Relaxed point defects in YPdCu4 (F-43m)

Each is one defect in a periodic cell, named by the atoms that it adds and removes. Nearby atoms may have rearranged, and its site needn't be the most stable one. Unless it was free, the lattice is the bulk crystal's, which may come from another functional.

One interstitial He atom (Cu16HePd4Y4), relaxed in r2SCAN with the lattice free:
25
Lattice="0.0251 -7.0493 0.0246 -0.0498 -7.025 -7.073 7.1233 -7.0737 0.0985" pbc="T T T"
Y 3.606 -10.616 -6.979
Cu 0.887 -9.68 -6.161
Cu 6.268 -18.509 -6.122
Cu 2.737 -14.953 -6.11
Cu 4.451 -13.212 -6.135
Pd 1.798 -12.325 -5.271
Pd 5.397 -15.855 -5.189
Cu 0.836 -7.77 -4.608
Cu 6.204 -13.221 -4.382
Cu 2.723 -9.7 -4.4
Cu 4.44 -11.46 -4.342
Y 3.553 -14.082 -3.471
Y 7.078 -10.698 -3.507
He 0.713 -8.907 -2.848
Cu 0.878 -6.117 -2.683
Cu 6.076 -14.844 -2.627
Cu 2.712 -11.408 -2.594
Cu 4.498 -9.704 -2.6
Pd 5.389 -12.349 -1.69
Pd 2.178 -8.919 -1.384
Cu 2.711 -6.198 -0.851
Cu 0.943 -4.359 -0.875
Cu 6.26 -9.724 -0.764
Cu 4.525 -7.928 -0.775
Y 0.066 -7.033 -0.034

One interstitial O atom (Cu64OPd16Y16), relaxed in r2SCAN with the lattice free:
97
Lattice="-6.9692 6.9692 7.0733 -7.0574 -7.0574 7.0733 6.9692 -6.9692 7.0733" pbc="T T T"
Cu -0.877 0.857 2.646
Cu 0.834 -0.878 2.664
Cu -2.649 -2.672 4.39
Cu -0.893 -0.872 4.398
Cu -4.338 2.596 4.416
Pd -5.243 -1.826 5.28
Pd 1.717 -1.769 5.304
Pd -1.747 1.736 5.285
Cu -6.138 -4.422 6.183
Cu 0.924 -4.291 6.195
Cu -0.805 -2.562 6.195
Cu -2.648 -0.931 6.183
Cu -4.354 0.816 6.189
Cu -6.119 2.575 6.199
O -1.792 -5.278 6.952
Y -0.194 -6.875 7.058
Y -3.389 -3.68 7.058
Y -3.488 3.449 7.068
Cu 2.528 -7.833 7.929
Cu 4.306 -6.118 7.945
Cu -7.889 -4.437 7.945
Cu -6.111 -2.722 7.929
Cu -4.347 -0.958 7.929
Cu -2.632 0.82 7.945
Cu -6.146 4.306 7.931
Cu 0.929 -2.557 7.969
Cu -2.866 -6.352 8.171
Cu -0.717 -4.203 8.171
Pd -5.296 -5.315 8.834
Pd 1.713 -5.24 8.834
Pd -8.75 -1.822 8.812
Pd -1.754 -1.773 8.834
Pd -5.247 1.681 8.812
Cu -7.867 0.798 9.646
Cu 0.787 -7.856 9.708
Cu 4.351 -4.355 9.719
Cu -4.37 -2.699 9.708
Cu -6.139 -0.93 9.698
Cu -0.869 0.865 9.719
Cu -2.626 2.606 9.719
Cu -4.361 4.317 9.737
Cu -0.93 -6.139 9.827
Cu -2.653 -4.416 9.827
Y -6.991 3.462 10.528
Y 3.451 -7.002 10.59
Y -7.034 -3.553 10.59
Y -3.516 -0.035 10.59
Y -3.6 -7.086 10.689
Y 0.017 -3.469 10.689
Cu -2.696 -9.7 11.489
Cu -0.914 -7.915 11.495
Cu -6.214 -6.182 11.489
Cu 0.846 -6.155 11.495
Cu -4.429 -4.4 11.495
Cu -9.659 -2.714 11.472
Cu -2.669 -2.64 11.495
Cu -7.903 -0.913 11.463
Cu -0.887 -0.855 11.489
Cu -6.156 0.834 11.463
Cu -4.355 2.59 11.472
Pd -8.761 1.692 11.908
Pd -1.792 -5.278 12.389
Pd -12.269 -1.817 12.377
Pd -5.309 -1.76 12.353
Pd -1.747 1.736 12.358
Cu -0.916 -9.684 13.262
Cu -2.675 -7.919 13.273
Cu -4.433 -6.161 13.273
Cu -6.198 -4.402 13.262
Cu -7.905 -2.655 13.257
Cu -0.908 -2.636 13.273
Cu -9.747 -1.024 13.268
Cu -2.667 -0.871 13.262
Cu -11.476 0.705 13.268
Cu -4.414 0.836 13.257
Y -3.548 -10.55 14.141
Y -0.016 -7.053 14.114
Y -7.064 -7.034 14.141
Y -3.567 -3.502 14.114
Y -0.035 -0.005 14.141
Cu -4.406 -7.892 15.004
Cu -2.67 -6.156 14.961
Cu -7.92 -4.406 15.018
Cu -0.913 -4.399 14.961
Cu -6.205 -2.628 15.003
Cu -11.481 -1.029 15.043
Pd -5.305 -5.266 15.886
Pd -8.799 -1.813 15.908
Pd -1.803 -1.764 15.886
Cu -2.685 -4.384 16.719
Cu -4.417 -9.677 16.811
Cu -6.191 -7.903 16.811
Cu -4.413 -2.656 16.771
Y -3.561 -7.047 17.602
Y -7.036 -3.551 17.663
Cu -6.197 -6.176 18.545
Cu -4.397 -4.42 18.537
